Relaxed point defects in In3AlP4 (P-43m)

Each is one defect in a periodic cell, named by the atoms that it adds and removes. Nearby atoms may have rearranged, and its site needn't be the most stable one. Unless it was free, the lattice is the bulk crystal's, which may come from another functional.

One interstitial N atom (Al6In18NP24, charge -3), loosely relaxed in r2SCAN:
49
Lattice="-5.7942 -5.7942 5.7942 -5.7942 5.7942 5.7942 -5.7942 0 -11.5883" pbc="T T T"
In -8.697 -0.064 -8.672
P -7.171 1.381 -7.247
P -10.141 -1.45 -7.097
Al -11.558 -0.031 -5.794
Al -5.766 0.045 -5.847
In -8.685 2.813 -5.816
In -8.505 -3.083 -5.611
P -10.406 -4.421 -4.446
P -7.158 -1.189 -4.438
P -10.207 1.367 -4.419
P -4.371 1.385 -4.44
In -11.544 2.964 -2.955
In -11.56 -2.83 -2.871
In -2.956 -0.069 -2.928
In -5.774 2.817 -2.898
In -8.716 -0.014 -2.847
P -12.959 1.421 -1.584
P -4.5 -1.451 -1.451
P -10.14 4.498 -1.466
P -15.988 -1.379 -1.375
P -7.147 1.368 -1.353
P -10.29 -1.28 -1.288
In -8.658 2.956 -0.06
In -8.707 -2.825 -0.009
Al -5.766 -0.03 -0.001
Al -0.088 0.007 -0.031
Al -11.95 0.384 0.377
P -12.976 -1.581 1.388
P -7.122 -1.399 1.418
N -13.034 1.44 1.443
P -9.991 1.417 1.399
P -4.394 1.359 1.394
P -7.142 4.377 1.417
In -14.316 0.178 2.705
In -11.779 2.713 2.709
In -5.748 -2.9 2.937
In -8.622 -0.007 2.913
In -5.773 2.868 2.924
P -7.23 -4.438 4.336
P -10.21 -1.383 4.409
P -7.151 1.373 4.454
P -12.962 1.372 4.595
In -8.754 2.888 5.749
In -8.693 -2.927 5.77
Al -11.59 -0.001 5.859
P -7.186 -1.408 7.133
P -7.229 4.386 7.116
P -10.197 1.367 7.192
In -8.669 -0.013 8.645

One interstitial N atom (Al6In18NP24, charge -1), loosely relaxed in r2SCAN:
49
Lattice="-5.7942 -5.7942 5.7942 -5.7942 5.7942 5.7942 -5.7942 0 -11.5883" pbc="T T T"
P -10.177 -1.411 -7.163
P -7.198 1.396 -7.231
Al -5.785 0.06 -5.863
Al -11.579 -0.034 -5.792
In -8.71 2.882 -5.818
In -8.538 -2.777 -5.738
N -11.146 -4.458 -5.251
P -4.449 1.448 -4.505
P -12.95 -1.4 -4.385
P -7.059 -1.265 -4.378
P -10.203 1.367 -4.418
P -10.011 -4.056 -4.186
In -3.054 -0.055 -3.058
In -5.81 -2.893 -2.86
In -8.678 0.024 -2.9
In -11.617 2.866 -2.923
In -11.532 -2.746 -2.723
P -4.419 -1.404 -1.378
P -12.991 1.384 -1.369
P -7.162 1.393 -1.388
P -10.23 4.393 -1.411
P -10.146 -1.245 -1.251
Al -0.238 -0.081 -0.217
In -8.631 -2.855 0.022
Al -5.788 -0.004 -0.009
In -8.719 2.874 -0.028
Al -11.608 0.058 0.068
P -12.995 -1.386 1.384
P -7.122 -1.378 1.418
P -10.212 1.41 1.434
P -4.402 1.367 1.351
P -7.208 4.368 1.354
In -11.583 -2.877 2.895
In -14.495 0.021 2.908
In -8.698 -0.031 2.9
In -2.907 -0.035 2.852
In -5.807 2.839 2.859
In -5.788 -2.959 2.965
P -7.378 -4.486 4.195
P -10.187 -1.407 4.438
P -7.179 1.343 4.406
P -12.964 1.371 4.443
P -4.457 4.348 4.365
In -8.606 -2.96 5.791
Al -11.597 -0.029 5.802
In -8.729 2.818 5.791
P -7.236 4.326 7.14
P -10.231 1.342 7.194
In -8.712 -0.033 8.703

One interstitial N atom (Al6In18NP24, charge +1), loosely relaxed in r2SCAN:
49
Lattice="-5.7942 -5.7942 5.7942 -5.7942 5.7942 5.7942 -5.7942 0 -11.5883" pbc="T T T"
P -7.194 1.437 -7.172
In -8.954 2.76 -5.875
In -8.68 -2.821 -5.821
Al -5.82 0.073 -5.771
P -10.208 -4.329 -4.438
P -7.173 -1.338 -4.414
P -10.323 1.317 -4.371
P -4.421 1.436 -4.393
In -11.611 3.015 -2.981
In -11.615 -2.818 -2.881
In -5.762 -2.812 -2.906
In -8.678 0.034 -2.91
In -2.891 0.047 -2.884
In -14.443 0.052 -2.889
In -5.712 2.788 -2.648
P -12.96 1.546 -1.465
P -10.186 -1.332 -1.392
P -4.403 -1.328 -1.368
P -10.218 4.444 -1.374
P -7.21 1.329 -1.278
Al -11.439 0.299 -0.147
In -8.7 -2.831 0.032
In -8.618 3.003 0.013
Al -5.794 -0.014 0.063
N -12.514 -0.759 0.801
P -1.4 -1.292 1.339
P -7.172 -1.381 1.426
P -4.436 1.427 1.395
P -10.124 1.534 1.385
P -7.148 4.507 1.386
P -13.238 -1.858 1.638
In -5.777 -2.877 2.917
In -2.911 0.045 2.89
In -8.686 0.051 2.869
In -5.808 2.954 2.894
In -14.639 0.245 3.056
P -7.185 -4.354 4.413
P -10.183 -1.311 4.429
P -4.421 -1.331 4.408
P -7.186 1.429 4.4
P -12.929 1.462 4.413
Al -5.808 -5.731 5.779
In -8.714 -2.878 5.807
Al -5.859 -0.009 5.778
Al -11.556 0.068 5.814
In -8.69 2.934 5.785
P -7.211 -1.371 7.174
P -10.178 1.435 7.193
P -10.214 -1.308 10.191

One interstitial N atom (Al6In18NP24, charge +3), loosely relaxed in r2SCAN:
49
Lattice="-5.7942 -5.7942 5.7942 -5.7942 5.7942 5.7942 -5.7942 0 -11.5883" pbc="T T T"
P -10.21 -1.287 -7.138
P -7.153 1.536 -7.127
In -9.243 2.704 -6.167
In -8.681 -2.807 -5.805
Al -5.816 0.034 -5.767
P -10.214 -4.328 -4.443
P -12.979 -1.306 -4.369
P -7.167 -1.324 -4.418
P -10.305 1.415 -4.354
In -8.63 0.095 -2.967
In -11.545 -2.757 -2.896
In -5.772 -2.797 -2.902
In -2.888 0.073 -2.854
In -11.665 2.997 -2.885
In -5.443 2.689 -2.34
P -10.108 -1.265 -1.455
P -4.434 -1.277 -1.377
P -12.978 1.462 -1.366
P -10.241 4.464 -1.37
P -7.243 1.387 -1.272
Al -11.507 0.092 -0.09
In -8.656 -2.746 -0.009
In -8.743 2.97 0.042
Al -5.803 0.026 0.081
N -12.434 -1.256 0.797
P -12.611 -2.769 1.014
P -10.258 -4.243 1.361
P -1.42 -1.284 1.403
P -10.229 1.447 1.401
P -4.449 1.492 1.41
P -7.248 4.526 1.35
P -7.169 -1.335 1.452
In -5.771 -2.823 2.946
In -8.661 0.112 2.88
In -2.957 0.063 2.889
In -5.898 3.006 2.852
In -14.7 0.313 3.116
P -7.202 -4.302 4.43
P -12.934 1.479 4.415
P -7.193 1.491 4.428
P -10.123 -1.211 4.51
Al -5.865 -5.706 5.817
Al -5.861 0.048 5.796
Al -11.603 0.103 5.85
In -8.724 2.993 5.792
In -8.662 -2.823 5.879
P -10.214 1.49 7.194
In -8.668 0.128 8.668
P -10.308 -1.196 10.111

One interstitial N atom (Al6In18NP24, charge -2, atomic moments summing to 0.6 μB), relaxed in r2SCAN:
49
Lattice="-5.7942 -5.7942 5.7942 -5.7942 5.7942 5.7942 -5.7942 0 -11.5883" pbc="T T T"
In -8.689 -0.056 -8.69
P -7.154 1.371 -7.252
P -10.137 -1.44 -7.118
Al -11.566 -0.037 -5.809
Al -5.764 0.043 -5.832
In -8.692 2.797 -5.836
In -8.474 -3.018 -5.672
P -10.276 -4.416 -4.444
P -7.17 -1.193 -4.411
P -10.219 1.363 -4.43
P -4.38 1.38 -4.413
In -11.542 2.965 -2.963
In -11.53 -2.85 -2.881
In -2.935 -0.056 -2.904
In -5.794 2.812 -2.877
In -8.748 0.002 -2.836
P -12.965 1.408 -1.596
P -10.153 4.491 -1.453
P -15.975 -1.391 -1.394
P -4.49 -1.434 -1.429
P -10.305 -1.285 -1.285
P -7.185 1.37 -1.333
In -8.734 -2.821 0.015
Al -5.793 -0.024 0.012
In -8.699 2.958 -0.036
Al -11.936 0.303 0.299
P -12.989 -1.597 1.379
P -7.155 -1.385 1.428
N -12.974 1.417 1.411
P -10.088 1.413 1.405
P -4.401 1.358 1.388
P -7.16 4.385 1.411
In -14.283 0.127 2.754
In -11.77 2.793 2.777
In -5.754 -2.893 2.93
In -8.674 -0.008 2.927
In -5.781 2.869 2.91
P -7.198 -4.435 4.362
P -10.228 -1.394 4.421
P -7.164 1.369 4.433
P -12.977 1.398 4.581
Al -5.813 -5.788 5.759
In -8.693 -2.933 5.773
In -8.732 2.895 5.754
Al -11.595 0.004 5.851
P -7.169 -1.425 7.132
P -7.197 4.411 7.11
P -10.2 1.378 7.18
In -8.676 -0.026 8.621

One interstitial N atom (Al6In18NP24, atomic moments summing to 0.6 μB), loosely relaxed in r2SCAN:
49
Lattice="-5.7942 -5.7942 5.7942 -5.7942 5.7942 5.7942 -5.7942 0 -11.5883" pbc="T T T"
P -7.192 1.396 -7.231
Al -5.784 0.049 -5.852
In -8.576 -2.736 -5.822
In -8.715 2.878 -5.812
N -11.034 -4.538 -5.14
P -4.438 1.42 -4.484
P -7.1 -1.296 -4.391
P -10.217 1.367 -4.42
P -9.916 -4.083 -4.075
In -3.009 -0.05 -3.029
In -5.805 -2.895 -2.873
In -8.688 0.025 -2.904
In -11.613 2.876 -2.921
In -11.601 -2.702 -2.75
P -4.426 -1.389 -1.391
P -12.999 1.383 -1.365
P -7.172 1.391 -1.393
P -10.228 4.391 -1.403
P -10.165 -1.264 -1.278
In -8.659 -2.874 0.014
Al -5.8 -0.004 -0.017
In -8.715 2.871 -0.021
Al -11.604 0.056 0.067
P -7.201 4.376 1.35
P -12.978 -1.405 1.372
P -7.154 -1.374 1.395
P -10.211 1.405 1.427
P -4.418 1.371 1.35
In -11.578 -2.899 2.892
In -5.818 -2.941 2.91
In -8.701 -0.026 2.9
In -2.918 -0.014 2.852
In -5.818 2.854 2.854
In -14.401 -0.054 2.972
P -7.331 -4.476 4.24
P -10.201 -1.402 4.42
P -4.429 -1.392 4.401
P -7.191 1.364 4.398
P -4.44 4.352 4.36
P -12.938 1.382 4.461
Al -6.004 5.676 5.591
In -8.662 -2.95 5.766
Al -11.581 -0.024 5.813
Al -5.808 -0.008 5.787
In -8.738 2.848 5.772
P -7.185 -1.393 7.168
P -10.22 1.36 7.19
P -7.239 4.345 7.151
In -8.714 -0.018 8.693

One interstitial N atom (Al6In18NP24, charge +2, atomic moments summing to 0.6 μB), loosely relaxed in r2SCAN:
49
Lattice="-5.7942 -5.7942 5.7942 -5.7942 5.7942 5.7942 -5.7942 0 -11.5883" pbc="T T T"
P -7.166 1.436 -7.192
In -8.975 2.716 -5.997
In -8.683 -2.821 -5.826
Al -5.826 0.068 -5.761
P -10.217 -4.326 -4.445
P -7.174 -1.347 -4.417
P -10.292 1.356 -4.376
P -4.394 1.433 -4.421
In -11.625 2.997 -2.962
In -11.609 -2.799 -2.905
In -5.766 -2.816 -2.906
In -8.665 0.041 -2.926
In -2.877 0.04 -2.876
In -5.59 2.714 -2.612
P -12.976 1.506 -1.45
P -10.172 -1.331 -1.408
P -4.408 -1.321 -1.377
P -10.241 4.429 -1.358
P -7.212 1.352 -1.297
Al -11.436 0.265 -0.157
In -8.674 -2.807 0.024
In -8.642 2.988 0.024
Al -5.78 0 0.058
N -12.507 -0.793 0.876
P -7.164 -1.36 1.425
P -1.407 -1.306 1.351
P -4.424 1.443 1.39
P -10.147 1.5 1.393
P -7.161 4.493 1.386
P -13.278 -1.843 1.709
In -5.775 -2.868 2.916
In -2.918 0.04 2.877
In -8.67 0.058 2.878
In -5.818 2.948 2.885
In -14.713 0.301 3.116
P -7.181 -4.35 4.414
P -10.177 -1.299 4.432
P -4.415 -1.325 4.408
P -7.185 1.442 4.408
P -12.933 1.461 4.414
Al -5.823 -5.736 5.791
In -8.688 -2.865 5.814
Al -5.846 0.01 5.769
Al -11.576 0.06 5.818
In -8.704 2.94 5.782
P -7.203 -1.343 7.173
P -10.197 1.439 7.181
In -8.673 0.062 8.673
P -10.224 -1.294 10.181
